Relaxed surfaces of SrPbHg6Ti8O24 (R3)

Miller indices refer to the conventional cell with roughly a = 10.6 Å, c = 15.6 Å. A slab's termination, or an adsorbate's site, needn't be the most stable one. Unless it was free, the lattice is the bulk crystal's, which may come from another functional.

A (0001) slab (12 Hg, 48 O, 2 Pb, 2 Sr and 16 Ti atoms), relaxed in r2SCAN with the first 32 atoms held:
80
Lattice="10.6212 0 0 -5.3106 9.1982 0 0 0 24.9205" pbc="T T F"
O 2.113 0.061 10.935
O 9.512 1.799 10.935
O -0.66 4.669 10.902
O 1.597 6.292 10.902
O 4.307 7.338 10.935
O -0.937 7.435 10.902
O 4.181 1.821 11.083
O 6.954 2.711 11.083
O 1.562 2.775 11.056
O 4.797 4.667 11.083
O -3.688 6.458 11.056
O 2.126 9.163 11.056
Hg 5.342 0.071 11.861
Hg 2.701 4.537 11.861
Hg 7.889 4.591 11.861
Pb 0 0 12.032
Sr 0 6.132 12.888
Hg 2.713 1.532 13.069
Hg 7.938 1.584 13.069
Hg 5.281 6.082 13.069
O 5.834 1.476 13.901
O -1.564 3.355 13.898
O 3.672 3.408 13.901
O 6.426 4.315 13.901
O 3.187 6.166 13.898
O -1.623 8.875 13.898
O 1.127 4.312 13.997
O -2.14 6.066 13.997
O 1.013 8.018 13.997
O 0.686 1.459 14.106
O -4.39 7.875 14.106
O 3.704 9.062 14.106
Sr 0 0 7.789
Hg -2.487 4.574 8.395
Hg 2.594 4.757 8.395
Hg -0.106 9.066 8.395
O 3.124 0.076 8.663
O 8.993 2.667 8.663
O 0.511 4.535 8.717
O -1.638 6.488 8.717
O 3.815 6.455 8.663
O 1.128 7.373 8.717
O 6.256 1.749 8.915
O 0.987 1.816 8.851
O 3.697 2.906 8.915
O 5.979 4.544 8.915
O -4.232 7.436 8.851
O 3.245 9.145 8.851
Ti 0 6.132 9.645
Ti 7.936 1.48 9.719
Ti 2.624 1.586 9.719
Ti 5.372 6.133 9.719
Ti -0.016 3.024 10.036
Ti -2.683 7.7 10.036
Ti 2.7 7.672 10.036
Ti 5.311 3.066 10.103
Ti 0.041 3.113 14.921
Ti 5.311 3.066 14.89
Ti -2.635 7.606 14.921
Ti 2.594 7.678 14.921
Ti -2.623 4.589 15.22
Ti 2.648 4.632 15.22
Ti -0.025 9.175 15.22
Ti 0 0 15.367
O -0.916 4.462 16.046
O 1.905 6.174 16.046
O -0.989 7.761 16.046
O 4.676 1.56 16.067
O 6.933 3.269 16.067
O 4.324 4.369 16.067
O -0.521 1.614 16.249
O 4.173 7.94 16.249
O -3.652 8.842 16.249
O 1.625 3.426 16.256
O -3.156 6.078 16.256
O 1.531 8.893 16.256
Hg 8.008 1.432 16.583
Hg 2.546 1.547 16.583
Hg 5.377 6.219 16.583
Pb 0 6.132 17.258

A (10-11) slab (12 Hg, 48 O, 2 Pb, 2 Sr and 16 Ti atoms), relaxed in r2SCAN with the first 36 atoms held:
80
Lattice="8.0325 0 0 -1.0104 7.9687 0 0 0 30.1044" pbc="T T F"
Hg 5.246 2.414 12.148
O 6.187 7.477 12.09
O 2.741 3.313 12.158
Pb 0.608 6.542 12.174
Ti 0.99 2.714 12.327
Ti 4.455 6.706 12.259
O 4.874 4.947 12.846
O 1.29 1.005 13.112
O 2.737 6.145 13.166
O 7.184 2.253 13.259
Ti 3.07 4.415 13.816
Ti 7.487 0.481 13.879
Hg 6.762 4.581 14.021
O 4.68 7.842 14.025
Hg 3.328 0.645 14.065
O 1.265 3.882 14.067
O 4.14 2.732 14.396
O -0.627 6.717 14.486
O 3.557 4.824 15.619
O 7.864 0.834 15.709
Hg 0.665 2.893 15.993
Hg 4.277 6.951 16.04
O 1.718 7.649 16.012
O 6.307 3.705 16.059
Ti 4.523 3.092 16.213
Ti -0.08 7.088 16.271
O 4.832 1.334 16.84
O 0.24 5.365 16.886
O 2.684 2.584 17.016
O 6.142 6.582 17.238
Ti 3.028 0.853 17.749
Ti 6.557 4.816 17.796
O 1.27 0.219 17.934
Hg 6.801 1.125 17.938
Sr 2.396 4.967 17.889
O 4.796 4.101 18
Hg 7.882 0.533 6.811
O 6.626 2.045 6.762
O 0.023 6.934 6.989
O 4.676 3.997 7.69
Ti 5.417 2.402 8.076
Hg 5.114 5.962 8.11
O 2.663 6.606 8.206
Ti 0.868 6.317 8.468
O 3.959 1.546 8.829
O 1.046 4.44 8.778
O 5.037 7.955 8.768
O 7.172 5.809 9.553
O 6.193 2.982 9.672
Ti 3.056 7.796 9.678
Sr 3.098 3.77 9.754
Ti -0.379 4.104 9.943
O 1.18 7.517 9.929
Hg 7.683 0.532 10.049
O 0.769 2.316 10.509
O 3.849 6.181 10.577
O 4.48 0.48 11.496
O -0.065 4.329 11.744
O 3.086 7.228 18.321
O 7.482 3.057 18.601
O 3.219 1.291 19.54
O 7.202 5.343 19.464
Hg 4.353 3.002 20.069
O 1.753 3.988 20.132
Ti 3.252 7.464 20.137
Pb -0.311 7.602 20.193
Ti -0.117 3.677 20.447
O 3.743 5.776 20.566
O 5.65 0.602 20.652
O 1.691 7.057 21.116
O -0.059 2.028 21.345
O 5.918 3.675 21.3
Ti 2.04 5.18 21.562
O 0.257 4.869 21.88
Hg 5.845 5.597 22.054
Ti 6.572 1.129 22.167
O 6.216 7.499 22.644
O 2.88 4.595 23.056
Hg 4.147 3.11 23.335
O 5.476 1.674 23.509

A (11-23) slab (18 Hg, 72 O, 3 Pb, 3 Sr and 24 Ti atoms), relaxed in r2SCAN with the first 40 atoms held:
120
Lattice="8.0325 0 0 -1.0104 17.0035 0 0 0 25.6416" pbc="T T F"
O 4.832 2.918 11.434
Hg 0.665 4.692 11.411
Hg 4.236 13.111 11.497
Ti 4.523 4.766 11.699
O 0.279 11.415 11.694
O 4.08 0.356 11.845
O 6.307 5.381 11.848
Ti -0.02 13.293 11.795
O 1.27 1.422 11.883
O 7.405 8.779 11.858
O 1.73 13.902 11.924
Ti 3.028 2.069 12.015
O 3.557 6.576 11.979
O 4.68 9.989 11.975
O 6.965 15.015 11.957
Ti 6.476 10.594 12.129
O 2.684 3.943 12.173
Hg 6.801 2.222 12.309
Hg 2.317 10.653 12.369
O 6.174 12.451 12.405
Hg 4.277 8.262 13.342
O 3.864 15.028 13.294
O 0.24 6.464 13.353
Pb -0.402 16.752 13.443
Ti -0.08 8.276 13.611
O 1.718 8.893 13.643
O 3.129 12.346 13.634
Ti 3.444 16.857 13.594
O 7.682 3.774 13.684
O 6.187 0.615 13.803
O 3.33 1.627 13.836
O 4.796 4.827 13.75
Ti 6.557 5.554 13.902
O 6.853 10.054 13.912
O 0.255 13.516 13.878
Ti 2.059 14.105 13.905
Sr 2.396 5.645 14.055
O 1.726 15.939 14.135
O 6.142 7.377 14.23
Hg 5.752 14.157 14.164
O 0.563 7.836 7.624
O 4.707 12.945 7.56
O 1.19 4.408 7.741
Hg 5.49 1.219 7.82
O 5.938 3.159 7.772
O 3.859 16.331 7.771
Hg 0.586 14.468 7.858
O 6.594 15.105 7.852
Hg 5.169 6.081 7.969
O 1.386 11.416 7.999
Ti 4.811 14.755 8.017
O 3.109 6.654 8.076
O 0.344 1.783 8.172
Ti 1.228 6.332 8.152
O 4.022 10.369 8.181
O 2.54 13.968 8.231
Ti 7.663 3.493 8.404
Ti 3.005 11.995 8.36
O 7.109 5.584 8.534
Hg 6.361 12.231 8.781
Hg 2.997 3.599 8.886
Pb 0.635 9.597 9.174
O 0.297 16.364 9.664
O 4.902 7.972 9.761
Ti 0.829 1.194 9.862
O 2.692 1.749 9.87
Ti 4.386 9.815 9.85
O 4.888 14.768 9.865
O 4.046 5.208 9.958
O 1.361 6.479 10.021
O -0.434 13.642 9.986
O 6.178 10.517 10.056
O -0.163 3.095 10.187
Ti 3.223 7.108 10.212
O 3.288 11.663 10.168
Ti 6.684 15.559 10.234
Sr 2.592 15.839 10.153
O 2.653 8.905 10.293
O 7.188 0.296 10.44
Hg 6.928 7.121 10.496
Hg -0.381 11.686 15.036
Hg 4.215 2.983 15.186
O 3.772 9.94 15.186
O 0.275 1.504 15.422
Ti 3.456 11.686 15.446
Ti -0.089 3.294 15.479
O 5.257 12.402 15.495
O 6.404 15.792 15.51
O 3.197 7.298 15.568
O 0.368 8.267 15.609
O 1.788 3.863 15.718
O 7.156 5.242 15.651
O 4.752 0.191 15.833
Ti 2.083 9.069 15.777
O 2.363 13.582 15.785
Ti 6.635 0.661 15.953
O 6.161 2.57 16.049
O 1.599 10.937 15.976
Hg 3.127 15.381 16.466
O -0.733 13.433 16.852
Pb -0.343 6.905 17.185
Ti 3.329 6.961 17.328
Ti 6.789 15.286 17.253
O 3.949 4.958 17.448
O 3.739 11.977 17.409
Ti 5.492 12.644 17.376
Ti 1.846 4.082 17.539
O 2.344 8.582 17.522
O 7.087 0.065 17.584
O -0.008 3.765 17.61
Hg 5.899 4.331 17.714
O 1.721 5.961 17.834
Sr 1.305 12.549 17.761
O 0.497 15.696 17.883
Hg 1.923 0.665 18.012
O 5.285 14.383 17.996
O 4.918 7.599 18.054
Hg 5.533 9.487 18.084
O 2.506 2.55 18.285
O 6.411 11.272 18.251
